Relaxed crystal structures

Ni2BeGe (Fm-3m), relaxed in r2SCAN:
{"group": "Fm-3m", "cell": {"a": 5.516}, "sites": [["Be", "4a", 0, 0, 0], ["Ni", "8c", 0.25, 0.25, 0.25], ["Ge", "4b", 0.5, 0.5, 0.5]]}

Ni3Si (Fm-3m), relaxed in r2SCAN:
{"group": "Fm-3m", "cell": {"a": 5.514}, "sites": [["Ni", "4a", 0, 0, 0], ["Ni", "8c", 0.25, 0.25, 0.25], ["Si", "4b", 0.5, 0.5, 0.5]]}

TaNi2Be (Fm-3m), relaxed in PBE:
{"group": "Fm-3m", "cell": {"a": 5.801}, "sites": [["Ta", "4a", 0, 0, 0], ["Ni", "8c", 0.25, 0.25, 0.25], ["Be", "4b", 0.5, 0.5, 0.5]]}

Ni2VSi (Fm-3m), relaxed in r2SCAN:
{"group": "Fm-3m", "cell": {"a": 5.656}, "sites": [["V", "4a", 0, 0, 0], ["Ni", "8c", 0.25, 0.25, 0.25], ["Si", "4b", 0.5, 0.5, 0.5]]}

Ni2TiSi (Fm-3m), relaxed in PBE:
{"group": "Fm-3m", "cell": {"a": 5.797}, "sites": [["Ti", "4a", 0, 0, 0], ["Ni", "8c", 0.25, 0.25, 0.25], ["Si", "4b", 0.5, 0.5, 0.5]]}
